Relaxed structures: Fm-3m VN(100) on Pnma PbBr2(100)

10 cells of VN(100) on 2 of PbBr2(100), with [021] along [010]; the film is strained by +4.5% and +3.2% in the plane and −1.9% along its normal. The learned potential PET-MAD placed the film on the substrate, for up to three pairs of terminations. DFT then relaxed up to 6 Å on each side of the interface, with the rest of the substrate held and the rest of the film rigid, and the same atoms of each slab alone.

The interface (40 Br, 60 N, 20 Pb and 60 V atoms), relaxed in r2SCAN+rVV10:
180
Lattice="9.4634 0 0 0 9.5743 0 0 0 46.08" pbc="T T F"
Br 3.577 6.446 6.974
Br 8.309 6.446 6.974
Br 1.194 9.353 7.887
Br 5.926 9.353 7.887
Pb 1.25 6.343 8.742
Pb 5.982 6.343 8.742
Pb 3.546 1.094 9.308
Pb 8.278 1.094 9.308
Br 3.551 4.074 9.702
Br 8.283 4.074 9.702
Br 3.545 8.073 10.816
Br 8.276 8.073 10.816
Br 1.185 1.616 11.269
Br 5.917 1.616 11.269
Br 1.183 5.545 12.154
Br 5.915 5.545 12.154
Pb 1.183 8.703 12.896
Pb 5.915 8.703 12.896
Pb 3.549 3.916 13.151
Pb 8.28 3.916 13.151
Br 3.549 0.75 13.887
Br 8.28 0.75 13.887
Br 3.549 6.341 14.884
Br 8.28 6.341 14.884
Br 1.183 3.233 15.169
Br 5.915 3.233 15.169
Br 1.183 8.825 16.166
Br 5.915 8.825 16.166
Pb 1.183 5.658 16.901
Pb 5.915 5.658 16.901
Pb 3.549 0.871 17.157
Pb 8.28 0.871 17.157
Br 3.549 4.037 17.892
Br 8.28 4.037 17.892
Br 3.549 8.021 18.889
Br 8.28 8.021 18.889
Br 1.183 1.554 19.174
Br 5.915 1.554 19.174
Br 1.183 5.537 20.171
Br 5.915 5.537 20.171
Pb 1.183 8.703 20.907
Pb 5.915 8.703 20.907
Pb 3.549 3.916 21.162
Pb 8.28 3.916 21.162
Br 3.551 0.532 22.123
Br 8.284 0.551 22.14
Br 8.188 6.36 22.899
Br 1.235 3.221 23.022
Br 5.874 3.161 23.038
Br 3.637 6.371 22.953
Pb 5.86 5.459 24.81
Pb 1.155 5.576 24.834
Br 1.467 8.717 25.804
Pb 3.478 1.433 26.185
Pb 7.969 9.534 26.193
Br 5.114 8.355 26.323
Br 0.398 3.024 26.425
Br 6.366 2.656 26.482
Br 3.445 4.728 26.47
Br 8.293 6.413 26.514
N 8.68 1.577 28.951
N 2.01 2.408 29.03
N 7.641 4.457 28.973
N 4.045 6.509 29.049
N 0.092 8.351 29.041
N 2.854 9.205 28.993
N 5.702 0.649 29.072
V 3.635 1.324 29.146
V 6.535 2.892 29.088
V 0.281 3.163 29.06
N 4.84 3.723 29.119
N 1.225 5.554 29.092
V 8.396 6.186 29.143
N 6.806 7.311 29.059
V 5.103 8.121 29.121
V 1.035 0.595 29.247
V 3.135 4.855 29.188
V 1.82 7.563 29.214
V 7.949 9.425 29.154
V 5.87 5.486 29.319
V 5.641 0.748 30.942
V 8.816 1.676 31.006
N 6.754 2.548 31.03
N 0.104 3.587 30.993
V 7.63 4.405 31.037
N 4.893 8.32 31.026
N 1.095 0.544 31.095
N 3.837 1.683 31.058
V 1.818 2.452 31.096
V 4.828 3.391 31.137
N 2.997 4.438 31.09
V 1.325 5.543 31.086
N 5.801 5.49 31.133
N 8.694 6.336 31.062
V 3.816 6.431 31.08
N 2.011 7.471 31.097
V 6.982 7.478 31.105
V 9.428 8.254 31.149
V 3.099 9.278 31.111
N 7.657 9.356 31.087
N 5.837 0.646 33.047
N 8.572 1.646 33.031
V 0.97 0.736 33.057
V 4.03 1.675 33.118
V 6.482 2.472 33.085
N 2.035 2.587 33.088
V 0.126 3.318 33.094
N 4.823 3.615 33.094
N 7.715 4.364 33.069
V 2.89 4.769 33.1
N 0.955 5.386 33.074
V 6.085 5.582 33.095
V 8.409 6.269 33.108
N 3.996 6.473 33.081
V 2.059 7.108 33.094
N 6.748 7.502 33.08
N 0.155 8.277 33.096
V 4.846 8.58 33.072
N 2.966 9.332 33.101
V 7.942 9.37 33.111
N 1.071 0.66 35.064
V 5.802 0.66 35.064
N 3.909 1.617 35.064
V 8.641 1.617 35.064
V 2.017 2.575 35.064
N 6.749 2.575 35.064
N 0.124 3.532 35.064
V 4.856 3.532 35.064
N 2.963 4.49 35.064
V 7.695 4.49 35.064
V 1.071 5.447 35.064
N 5.802 5.447 35.064
V 3.909 6.404 35.064
N 8.641 6.404 35.064
N 2.017 7.362 35.064
V 6.749 7.362 35.064
V 0.124 8.319 35.064
N 4.856 8.319 35.064
V 2.963 9.277 35.064
N 7.695 9.277 35.064
V 1.083 0.668 37.139
N 5.812 0.667 37.072
V 3.922 1.625 37.139
N 8.651 1.625 37.072
N 2.027 2.582 37.072
V 6.761 2.583 37.139
V 0.136 3.54 37.139
N 4.866 3.54 37.072
V 2.975 4.498 37.139
N 7.705 4.497 37.072
N 1.08 5.454 37.072
V 5.814 5.455 37.139
N 3.919 6.412 37.072
V 8.653 6.412 37.139
V 2.029 7.37 37.139
N 6.758 7.369 37.072
N 0.134 8.327 37.072
V 4.868 8.327 37.139
N 2.973 9.284 37.072
V 7.707 9.285 37.139
V 5.808 0.663 38.93
V 8.647 1.62 38.93
V 2.022 2.577 38.93
V 4.861 3.535 38.93
V 7.7 4.492 38.93
V 1.076 5.45 38.93
V 3.915 6.407 38.93
V 6.754 7.365 38.93
V 0.13 8.322 38.93
V 2.969 9.279 38.93
N 1.079 0.664 39.143
N 3.918 1.621 39.143
N 6.757 2.579 39.143
N 0.133 3.536 39.143
N 2.972 4.494 39.143
N 5.811 5.451 39.143
N 8.65 6.408 39.143
N 2.026 7.366 39.143
N 4.865 8.323 39.143
N 7.704 9.281 39.143

The strained slab of Fm-3m VN(100) alone (60 N and 60 V atoms), relaxed in r2SCAN+rVV10:
120
Lattice="9.4634 0 0 0 9.5743 0 0 0 24" pbc="T T F"
N 8.521 1.356 6.834
N 7.929 4.327 6.85
N 4.094 6.319 6.932
N 2.87 9.032 6.913
N 5.553 0.455 7.009
N 1.921 2.208 6.988
N 5.033 3.606 6.98
N 1.364 5.329 7.04
N 6.911 7.235 6.994
N 0.182 8.036 6.953
V 6.776 2.733 7.137
V 0.146 3.002 7.136
V 0.89 0.416 7.177
V 3.738 1.116 7.175
V 3.216 4.662 7.19
V 6.163 5.317 7.2
V 8.67 6.201 7.185
V 2.204 7.192 7.222
V 4.707 8.169 7.201
V 7.926 9.02 7.159
V 8.808 1.476 8.87
V 7.646 4.208 8.927
N 1.121 0.379 9.032
V 5.6 0.463 9.047
N 3.908 1.584 9.002
N 6.768 2.321 8.986
N 0.185 3.4 9.007
N 3.067 4.248 9.043
N 8.774 6.099 9.043
V 3.893 6.196 8.997
N 4.965 8.077 9.047
V 9.455 8.055 9.037
V 3.156 9.144 8.984
N 7.708 9.202 9.018
V 1.881 2.282 9.115
V 4.964 3.401 9.11
V 1.337 5.295 9.112
N 5.889 5.354 9.055
N 2.052 7.257 9.069
V 7.069 7.262 9.06
N 5.928 0.505 11.042
V 1.114 0.593 11.041
N 8.67 1.443 10.971
V 4.131 1.537 11.027
V 6.59 2.39 10.992
V 0.213 3.093 11.04
N 7.755 4.192 10.989
N 4.052 6.295 11.028
V 2.124 6.942 11.029
N 6.82 7.326 11.042
N 0.206 8.142 11.049
V 4.86 8.397 11.016
N 3.038 9.162 11.024
N 2.147 2.428 11.066
N 4.89 3.488 11.063
V 2.957 4.589 11.057
N 1.014 5.209 11.067
V 6.133 5.429 11.082
V 8.46 6.09 11.054
V 7.992 9.197 11.065
N 1.117 0.482 13.016
V 5.849 0.482 13.016
N 3.956 1.439 13.016
V 8.688 1.439 13.016
V 2.063 2.397 13.016
N 6.795 2.397 13.016
N 0.171 3.354 13.016
V 4.902 3.354 13.016
N 3.01 4.311 13.016
V 7.742 4.311 13.016
V 1.117 5.269 13.016
N 5.849 5.269 13.016
V 3.956 6.226 13.016
N 8.688 6.226 13.016
N 2.063 7.184 13.016
V 6.795 7.184 13.016
V 0.171 8.141 13.016
N 4.902 8.141 13.016
V 3.01 9.099 13.016
N 7.742 9.099 13.016
N 5.859 0.489 15.024
N 8.698 1.447 15.024
N 2.073 2.404 15.024
N 4.912 3.361 15.024
N 7.751 4.319 15.024
N 1.127 5.276 15.024
N 3.966 6.234 15.024
N 6.805 7.191 15.024
N 0.181 8.149 15.024
N 3.019 9.106 15.024
V 1.129 0.49 15.09
V 3.968 1.447 15.09
V 6.807 2.405 15.09
V 0.183 3.362 15.09
V 3.022 4.319 15.09
V 5.861 5.277 15.09
V 8.7 6.234 15.09
V 2.076 7.192 15.09
V 4.915 8.149 15.09
V 7.754 9.107 15.09
V 5.854 0.484 16.882
V 8.693 1.442 16.882
V 2.069 2.399 16.882
V 4.908 3.357 16.882
V 7.747 4.314 16.882
V 1.123 5.272 16.882
V 3.962 6.229 16.882
V 6.801 7.186 16.882
V 0.176 8.144 16.882
V 3.015 9.101 16.882
N 1.126 0.486 17.095
N 3.965 1.443 17.095
N 6.804 2.401 17.095
N 0.18 3.358 17.095
N 3.019 4.315 17.095
N 5.858 5.273 17.095
N 8.697 6.23 17.095
N 2.072 7.188 17.095
N 4.911 8.145 17.095
N 7.75 9.103 17.095

The interface (40 Br, 60 N, 20 Pb and 60 V atoms), relaxed in r2SCAN+rVV10:
180
Lattice="9.4634 0 0 0 9.5743 0 0 0 48" pbc="T T F"
Br 1.184 4.79 6.832
Br 5.916 4.79 6.832
Pb 3.547 3.89 8.327
Pb 8.279 3.89 8.327
Br 3.549 6.201 9.89
Br 8.281 6.201 9.89
Br 1.186 3.035 10.358
Br 5.917 3.035 10.358
Br 1.182 8.888 11.104
Br 5.914 8.888 11.104
Pb 1.183 5.577 11.94
Pb 5.915 5.577 11.94
Pb 3.545 0.784 12.302
Pb 8.276 0.784 12.302
Br 3.548 4.048 13.022
Br 8.279 4.048 13.022
Br 3.549 8.021 14.011
Br 8.28 8.021 14.011
Br 1.183 1.554 14.296
Br 5.915 1.554 14.296
Br 1.183 5.537 15.293
Br 5.915 5.537 15.293
Pb 1.183 8.703 16.029
Pb 5.915 8.703 16.029
Pb 3.549 3.916 16.284
Pb 8.28 3.916 16.284
Br 3.549 0.75 17.02
Br 8.28 0.75 17.02
Br 3.549 6.341 18.017
Br 8.28 6.341 18.017
Br 1.183 3.233 18.302
Br 5.915 3.233 18.302
Br 1.183 8.825 19.299
Br 5.915 8.825 19.299
Pb 1.183 5.658 20.034
Pb 5.915 5.658 20.034
Pb 3.549 0.871 20.29
Pb 8.28 0.871 20.29
Br 3.549 4.037 21.025
Br 8.28 4.037 21.025
Br 3.549 8.021 22.022
Br 8.28 8.021 22.022
Br 1.183 1.554 22.307
Br 5.915 1.554 22.307
Br 1.224 5.444 23.709
Br 5.986 5.482 23.871
Pb 1.184 8.478 24.102
Pb 5.927 8.625 24.179
Pb 8.35 3.622 24.326
Pb 3.7 3.613 24.381
Br 1.257 1.817 25.685
Br 5.991 2.127 25.688
Br 3.548 8.218 25.835
Br 8.281 8.323 25.884
Br 3.345 4.678 27.113
Br 8.671 4.791 27.066
Pb 1.127 3 28.216
Br 4.196 0.969 28.532
Br 8.004 1.315 28.578
Pb 5.862 3.26 28.651
N 2.089 4.783 30.963
N 7.832 6.542 30.983
N 1.041 7.501 30.964
N 2.718 1.822 31.084
N 5.565 2.626 31.072
N 8.735 3.822 31.093
N 5.058 5.624 31.091
N 3.764 8.55 31.073
N 6.818 9.267 31.108
N 0.056 0.702 31.164
V 4.404 0.887 31.172
V 7.752 1.316 31.197
V 1.143 2.997 31.331
V 3.703 3.654 31.285
V 6.876 4.921 31.31
V 0.263 5.53 31.269
V 2.838 6.83 31.251
V 6.048 7.425 31.279
V 8.697 8.273 31.27
V 1.827 9.362 31.311
N 4.829 0.72 33.104
V 3.114 1.848 33.075
N 7.638 1.827 33.059
V 5.542 2.649 33.124
N 3.877 3.803 33.121
V 1.836 4.625 33.056
N 0.097 5.686 33.148
N 2.987 6.478 33.11
V 7.505 6.594 33.068
V 1.183 7.544 33.072
N 5.713 7.612 33.136
V 3.738 8.427 33.101
N 8.65 8.375 33.14
V 9.379 0.741 33.205
N 1.001 2.691 33.191
V 8.695 3.784 33.208
N 6.737 4.599 33.154
V 4.931 5.695 33.223
N 1.945 9.502 33.169
V 6.858 9.46 33.154
V 4.846 1.039 35.118
V 7.743 1.601 35.07
N 2.989 1.705 35.103
N 5.854 2.76 35.128
V 3.884 3.57 35.118
N 2.022 4.639 35.116
N 7.603 6.638 35.108
V 5.54 7.428 35.139
N 1.046 7.478 35.126
N 3.883 8.477 35.136
N 6.618 9.433 35.146
N 0.181 0.826 35.169
V 1.368 2.771 35.221
N 8.669 3.56 35.17
V 6.996 4.702 35.155
N 4.859 5.502 35.168
V 9.298 5.52 35.166
V 3.06 6.562 35.162
V 8.512 8.674 35.153
V 2.047 9.171 35.16
V 0.076 0.798 37.123
N 4.808 0.798 37.123
V 2.915 1.756 37.123
N 7.647 1.756 37.123
N 1.023 2.713 37.123
V 5.754 2.713 37.123
N 3.862 3.671 37.123
V 8.593 3.671 37.123
V 1.969 4.628 37.123
N 6.701 4.628 37.123
N 0.076 5.586 37.123
V 4.808 5.586 37.123
N 2.915 6.543 37.123
V 7.647 6.543 37.123
V 1.023 7.5 37.123
N 5.754 7.5 37.123
V 3.862 8.458 37.123
N 8.593 8.458 37.123
N 1.969 9.415 37.123
V 6.701 9.415 37.123
N 0.086 0.806 39.131
N 2.925 1.763 39.131
N 5.764 2.721 39.131
N 8.603 3.678 39.131
N 1.979 4.636 39.131
N 4.818 5.593 39.131
N 7.657 6.55 39.131
N 1.032 7.508 39.131
N 3.872 8.465 39.131
N 6.71 9.423 39.131
V 4.82 0.806 39.197
V 7.659 1.764 39.197
V 1.035 2.721 39.197
V 3.874 3.679 39.197
V 6.713 4.636 39.197
V 0.089 5.593 39.197
V 2.928 6.551 39.197
V 5.767 7.508 39.197
V 8.606 8.466 39.197
V 1.981 9.423 39.197
V 0.082 0.801 40.989
V 2.921 1.759 40.989
V 5.76 2.716 40.989
V 8.599 3.673 40.989
V 1.974 4.631 40.989
V 4.814 5.588 40.989
V 7.653 6.546 40.989
V 1.028 7.503 40.989
V 3.867 8.461 40.989
V 6.706 9.418 40.989
N 4.817 0.802 41.202
N 7.656 1.76 41.202
N 1.032 2.717 41.202
N 3.871 3.675 41.202
N 6.71 4.632 41.202
N 0.085 5.589 41.202
N 2.924 6.547 41.202
N 5.763 7.504 41.202
N 8.602 8.462 41.202
N 1.978 9.419 41.202
